Relaxed surfaces of V3Cu5Ni10Pb2 (P-4m2)

Miller indices refer to the conventional cell with roughly a = 3.5 Å, c = 21.2 Å. A slab's termination, or an adsorbate's site, needn't be the most stable one. Unless it was free, the lattice is the bulk crystal's, which may come from another functional.

A (001) slab with Pb2 beyond the crystal's formula (Cu20Ni40Pb10V12), relaxed in r2SCAN:
82
Lattice="4.9849 0 0 0 9.9698 0 0 0 38.3559" pbc="T T F"
Pb 3.748 8.722 8.09
Pb 3.758 1.412 9.909
Pb 1.246 3.737 9.901
Pb 3.722 6.065 9.91
Pb 1.255 8.724 9.988
Cu 2.51 0.012 12.125
Cu 0.007 2.503 12.131
Cu 2.485 4.973 12.13
Cu 4.969 7.466 12.124
Cu 0.014 0.018 12.166
Cu 2.488 2.486 12.166
Cu 0.005 4.991 12.166
Cu 2.479 7.459 12.165
Ni 3.746 1.252 13.924
Ni 1.246 3.739 13.925
Ni 3.731 6.226 13.923
Ni 1.246 8.723 13.92
Ni 3.739 8.724 13.937
Ni 1.255 1.247 13.96
Ni 3.738 3.739 13.956
Ni 1.238 6.23 13.96
V 2.494 0 15.636
V 0.002 2.491 15.639
Ni 2.495 2.496 15.623
V 2.49 4.986 15.639
Ni 4.982 4.982 15.624
Ni 2.494 7.48 15.615
V 4.983 7.477 15.635
Ni 4.984 9.968 15.615
Ni 1.246 1.244 17.405
Ni 3.739 1.245 17.406
Ni 1.246 3.739 17.41
Ni 3.738 3.739 17.408
Ni 1.246 6.233 17.405
Ni 3.738 6.232 17.406
Ni 1.246 8.724 17.403
Ni 3.739 8.724 17.405
Cu 2.492 0 19.178
Cu 0 2.49 19.178
V 2.492 2.493 19.178
V 0 4.984 19.178
Cu 2.492 4.987 19.178
Cu 0 7.477 19.178
V 2.492 7.48 19.178
V 0 9.967 19.178
Ni 1.246 3.739 20.947
Ni 3.739 3.739 20.946
Ni 1.247 6.232 20.95
Ni 1.246 1.245 20.95
Ni 3.739 1.244 20.951
Ni 3.739 6.233 20.951
Ni 1.246 8.724 20.951
Ni 3.739 8.724 20.953
V 2.491 0 22.72
Ni 2.49 2.496 22.733
V 4.983 2.491 22.717
Ni 0.003 4.982 22.732
V 2.495 4.986 22.716
V 0.001 7.477 22.721
Ni 2.491 7.48 22.741
Ni 0.001 9.968 22.741
Ni 3.73 1.247 24.396
Ni 1.239 1.252 24.431
Ni 1.247 3.739 24.4
Ni 3.739 3.739 24.431
Ni 1.253 6.226 24.433
Ni 3.747 6.23 24.395
Ni 1.246 8.724 24.419
Ni 3.738 8.723 24.436
Cu 2.475 0.012 26.231
Cu 4.971 0.018 26.19
Cu 2.497 2.486 26.19
Cu 4.978 2.503 26.225
Cu 2.5 4.973 26.225
Cu 4.98 4.991 26.19
Cu 0.016 7.466 26.232
Cu 2.506 7.459 26.191
Pb 1.227 1.412 28.447
Pb 1.263 6.065 28.445
Pb 3.73 8.724 28.367
Pb 3.739 3.737 28.455
Pb 1.237 8.722 30.266

A (001) slab with Pb4 beyond the crystal's formula (Cu20Ni40Pb12V12), relaxed in r2SCAN:
84
Lattice="4.9849 0 0 0 9.9698 0 0 0 38.3559" pbc="T T F"
Pb 1.231 1.424 7.719
Pb 3.754 3.561 7.719
Pb 3.721 1.106 9.923
Pb 1.264 3.879 9.923
Pb 3.756 6.286 9.859
Pb 1.228 8.669 9.859
Cu 0 2.492 12.126
Cu 2.517 5.004 12.128
Cu 0 7.477 12.133
Cu 2.468 9.951 12.128
Cu 2.492 2.492 12.166
Cu 0.005 4.997 12.165
Cu 2.492 7.477 12.164
Cu 4.98 9.958 12.165
Ni 1.242 1.244 13.942
Ni 3.736 1.24 13.925
Ni 1.249 3.744 13.925
Ni 3.743 3.74 13.942
Ni 1.252 6.228 13.948
Ni 3.742 6.236 13.931
Ni 1.243 8.719 13.931
Ni 3.732 8.726 13.948
V 2.489 0.002 15.635
V 0 2.492 15.632
Ni 2.492 2.492 15.615
V 2.495 4.983 15.635
Ni 4.984 4.987 15.621
V 0 7.477 15.637
Ni 2.492 7.477 15.622
Ni 0.001 9.968 15.621
Ni 1.247 1.247 17.404
Ni 3.739 1.246 17.404
Ni 1.246 3.739 17.404
Ni 3.738 3.738 17.404
Ni 1.246 6.231 17.408
Ni 3.738 6.231 17.408
Ni 1.247 8.724 17.408
Ni 3.739 8.724 17.408
V 0 0.001 19.178
Cu 2.492 0.001 19.178
Cu 0 2.492 19.178
V 2.492 2.492 19.178
V 0 4.984 19.178
Cu 2.492 4.984 19.178
Cu 0 7.477 19.178
V 2.492 7.477 19.178
Ni 1.247 6.231 20.948
Ni 3.739 6.231 20.948
Ni 1.246 8.724 20.948
Ni 3.738 8.724 20.948
Ni 1.246 1.246 20.952
Ni 3.738 1.247 20.951
Ni 1.247 3.738 20.951
Ni 3.739 3.739 20.952
V 2.495 0.002 22.721
V 0 2.492 22.724
Ni 2.492 2.492 22.741
Ni 0.001 4.987 22.735
V 2.489 4.983 22.721
V 0 7.477 22.719
Ni 2.492 7.477 22.734
Ni 4.984 9.968 22.735
Ni 1.249 1.24 24.431
Ni 3.743 1.244 24.414
Ni 1.242 3.74 24.414
Ni 3.736 3.744 24.431
Ni 1.243 6.236 24.425
Ni 3.732 6.228 24.408
Ni 1.252 8.726 24.408
Ni 3.742 8.719 24.425
Cu 0 2.492 26.23
Cu 2.492 2.492 26.189
Cu 2.468 5.004 26.228
Cu 4.98 4.997 26.191
Cu 0 7.477 26.223
Cu 2.492 7.477 26.192
Cu 0.005 9.958 26.191
Cu 2.517 9.951 26.228
Pb 1.264 1.106 28.432
Pb 3.721 3.879 28.432
Pb 1.228 6.286 28.497
Pb 3.756 8.669 28.497
Pb 3.754 1.424 30.637
Pb 1.231 3.561 30.637

A (001) slab with Pb4 beyond the crystal's formula (Cu10Ni20Pb8V6), relaxed in r2SCAN:
44
Lattice="4.9849 0 0 0 4.9849 0 0 0 38.3559" pbc="T T F"
Pb 3.739 1.246 7.495
Pb 1.246 3.739 7.495
Pb 1.246 1.246 9.828
Pb 3.739 3.739 9.828
Cu 2.492 0 12.131
Cu 0 2.492 12.131
Cu 0 0 12.166
Cu 2.492 2.492 12.166
Ni 1.246 1.246 13.939
Ni 3.739 1.246 13.937
Ni 1.246 3.739 13.937
Ni 3.739 3.739 13.939
Ni 0 0 15.62
V 2.492 0 15.632
V 0 2.492 15.632
Ni 2.492 2.492 15.62
Ni 1.246 1.246 17.407
Ni 3.739 1.246 17.407
Ni 1.246 3.739 17.407
Ni 3.739 3.739 17.407
V 0 0 19.178
Cu 2.492 0 19.178
Cu 0 2.492 19.178
V 2.492 2.492 19.178
Ni 1.246 1.246 20.949
Ni 3.739 1.246 20.949
Ni 1.246 3.739 20.949
Ni 3.739 3.739 20.949
Ni 0 0 22.736
V 2.492 0 22.724
V 0 2.492 22.724
Ni 2.492 2.492 22.736
Ni 1.246 1.246 24.419
Ni 3.739 1.246 24.417
Ni 1.246 3.739 24.417
Ni 3.739 3.739 24.419
Cu 0 0 26.189
Cu 2.492 0 26.225
Cu 0 2.492 26.225
Cu 2.492 2.492 26.189
Pb 3.739 1.246 28.528
Pb 1.246 3.739 28.528
Pb 1.246 1.246 30.861
Pb 3.739 3.739 30.861

A (001) slab with Pb6 beyond the crystal's formula (Cu20Ni40Pb14V12), relaxed in r2SCAN:
86
Lattice="4.9849 0 0 0 9.9698 0 0 0 38.3559" pbc="T T F"
Pb 3.74 8.723 7.457
Pb 1.324 1.041 7.676
Pb 1.17 6.431 7.677
Pb 1.247 3.737 9.82
Pb 3.775 1.328 9.865
Pb 3.703 6.148 9.865
Pb 1.248 8.722 9.932
Cu 2.502 0.019 12.13
Cu 0.02 2.497 12.125
Cu 2.473 4.98 12.125
Cu 4.976 7.458 12.129
Cu 2.506 2.512 12.158
Cu 4.972 4.965 12.158
Cu 2.506 7.48 12.17
Cu 4.972 9.966 12.17
Ni 1.25 1.248 13.935
Ni 3.739 1.252 13.933
Ni 1.246 3.739 13.936
Ni 3.739 3.738 13.949
Ni 1.243 6.229 13.935
Ni 3.739 6.226 13.933
Ni 1.246 8.723 13.929
Ni 3.739 8.723 13.951
Ni 0.002 0.004 15.621
V 2.491 -0.001 15.628
V 0.002 2.49 15.633
Ni 2.49 2.492 15.623
Ni 0.003 4.985 15.623
V 2.491 4.988 15.633
V 0.001 7.478 15.628
Ni 2.49 7.473 15.621
Ni 1.246 1.246 17.41
Ni 3.739 1.246 17.408
Ni 1.246 3.739 17.409
Ni 3.739 3.739 17.409
Ni 1.246 6.232 17.41
Ni 3.739 6.231 17.408
Ni 1.246 8.723 17.406
Ni 3.739 8.723 17.405
V 0 0.001 19.178
Cu 0 2.493 19.178
V 2.492 2.491 19.178
V 0 4.986 19.178
Cu 2.492 4.984 19.178
Cu 0 7.479 19.178
V 2.492 7.476 19.178
Cu 2.492 9.967 19.178
Ni 1.246 1.246 20.948
Ni 3.739 1.246 20.946
Ni 1.246 3.739 20.947
Ni 3.739 3.739 20.947
Ni 1.246 6.231 20.948
Ni 3.739 6.232 20.946
Ni 3.739 8.723 20.95
Ni 1.246 8.723 20.951
V 2.494 -0.001 22.728
Ni 4.983 0.004 22.735
Ni 2.495 2.492 22.733
V 4.983 2.49 22.723
V 2.494 4.988 22.723
Ni 4.982 4.985 22.733
Ni 2.494 7.473 22.735
V 4.984 7.478 22.728
Ni 3.735 1.248 24.421
Ni 1.246 1.252 24.422
Ni 1.246 3.738 24.407
Ni 3.739 3.739 24.42
Ni 1.246 6.226 24.423
Ni 3.742 6.229 24.42
Ni 1.246 8.723 24.405
Ni 3.739 8.723 24.427
Cu 2.483 0.019 26.226
Cu 2.479 2.512 26.197
Cu 4.965 2.497 26.231
Cu 0.013 4.965 26.198
Cu 2.512 4.98 26.231
Cu 0.009 7.458 26.227
Cu 2.479 7.48 26.186
Cu 0.013 9.966 26.186
Pb 3.737 8.722 28.424
Pb 1.209 1.328 28.491
Pb 3.738 3.737 28.536
Pb 1.282 6.148 28.491
Pb 3.661 1.041 30.679
Pb 3.815 6.431 30.679
Pb 1.245 8.723 30.899
